Relaxed point defects in CuIn2PS2 (I-4m2)

Each is one defect in a periodic cell, named by the atoms that it adds and removes. Nearby atoms may have rearranged, and its site needn't be the most stable one. Unless it was free, the lattice is the bulk crystal's, which may come from another functional.

One interstitial H atom (Cu9HIn18P9S18, charge +1), loosely relaxed in r2SCAN:
55
Lattice="-6.0578 -6.0578 -8.3536 -6.0578 6.0578 -8.3536 6.0578 -6.0578 -8.3536" pbc="T T T"
P -6.058 -4.039 -20.893
In -2.008 -10.096 -19.35
In -6.04 -6.05 -19.388
In -2.012 -6.048 -19.372
In -6.042 -2.028 -19.39
In -2.016 -2.028 -19.373
S -4.031 -6.061 -17.887
S -8.071 -1.99 -17.876
S -4.034 -2.008 -17.887
Cu -3.911 -4.037 -16.791
Cu -4.023 -8.079 -16.728
Cu -8.086 0.019 -16.675
H -6.924 -4.039 -16.071
S -6.044 0.01 -15.551
S -2.017 -8.075 -15.545
S -1.987 -4.037 -15.525
S -10.107 0.005 -15.544
S -2.019 -0.001 -15.546
S -5.739 -4.038 -15.347
In -2.014 -10.097 -14.065
In -2.001 -6.069 -14.056
In -1.999 -2.007 -14.055
In -10.111 -1.988 -14.045
In -6.047 -1.873 -13.937
P -0.001 -6.055 -12.519
P -4.003 -6.048 -12.504
P -8.098 -2.023 -12.518
P -4.001 -2.028 -12.503
P 0.001 -2.021 -12.517
P -8.075 2.02 -12.539
P -4.027 2.019 -12.534
In -4.036 -4.039 -10.976
In 0.006 -4.04 -11.008
In -4.049 0.004 -11.021
In -4.051 4.035 -11.023
S -6.058 -4.032 -9.508
S -2.007 -4.032 -9.502
S 2.025 -4.034 -9.523
S -6.057 0.005 -9.526
S -2.011 -0.018 -9.52
S -6.059 4.05 -9.529
Cu -2.531 2.024 -8.764
Cu 2.033 -6.051 -8.374
Cu -6.064 -2.01 -8.366
Cu -6.075 2.027 -8.394
Cu -2.025 -2.031 -8.319
S -4.048 -2.02 -7.19
S 0.017 -2.028 -7.197
S -4.107 2.024 -7.147
In -4.036 -4.037 -5.702
In 0.007 -4.039 -5.693
In -4.056 -0.026 -5.693
In 0.009 -0.146 -5.582
P -2.043 0.006 -4.165
Cu -0.007 0.001 -0.012

One interstitial H atom (Cu9HIn18P9S18, charge -1), relaxed in r2SCAN:
55
Lattice="-6.0578 -6.0578 -8.3536 -6.0578 6.0578 -8.3536 6.0578 -6.0578 -8.3536" pbc="T T T"
P -6.054 -4.051 -20.879
In -6.06 -2.034 -19.367
In -2.018 -2.04 -19.367
In -2.018 -6.06 -19.252
S -8.076 -2.026 -17.892
S -4.04 -2.029 -17.865
S -4.088 -6.063 -17.85
Cu -4.023 -4.045 -16.696
Cu -0.009 -4.045 -16.697
Cu -4.024 -0.014 -16.698
Cu -0.016 -0.013 -16.702
S -6.046 -4.14 -15.572
S -10.11 0.073 -15.576
S -6.045 0.069 -15.575
S -2.019 -8.091 -15.544
S -2.017 -4.053 -15.531
S -2.019 -0.011 -15.532
H -8.078 -2.026 -15.163
In -9.775 -2.031 -14.195
In -6.379 -2.036 -14.196
In -2.019 -6.074 -14.049
In -2.019 -2.033 -14.017
P -4.168 -2.033 -12.686
P 0.129 -2.033 -12.686
P -4.041 -6.074 -12.527
P 0.003 -6.074 -12.527
P -8.076 1.975 -12.486
P -4.039 2.006 -12.526
P -8.077 -2.04 -12.279
In -4.057 -3.986 -11.095
In 0.019 -3.986 -11.095
In -4.055 -0.083 -11.092
In 0.018 -0.083 -11.092
In -4.034 4.023 -11.014
In 4.038 -4.076 -10.896
S -2.019 -4.011 -9.618
S -2.019 -0.045 -9.614
S 1.969 -4.051 -9.495
S -6.007 -4.049 -9.497
S -6.007 -0.004 -9.496
S -6.055 4.029 -9.513
Cu -2.019 -6.004 -8.405
Cu -2.02 -2.033 -8.406
Cu -2.018 1.947 -8.408
Cu -6.023 -2.029 -8.337
Cu 1.985 -2.031 -8.337
S -4.003 -2.034 -7.162
S -0.036 -2.035 -7.162
S -4.048 1.922 -7.217
In -0.007 -4.052 -5.679
In 4.04 -4.051 -5.695
In -4.029 -4.05 -5.679
In -4.028 -0.02 -5.678
In -0.01 -0.022 -5.678
P -2.019 0.006 -4.129
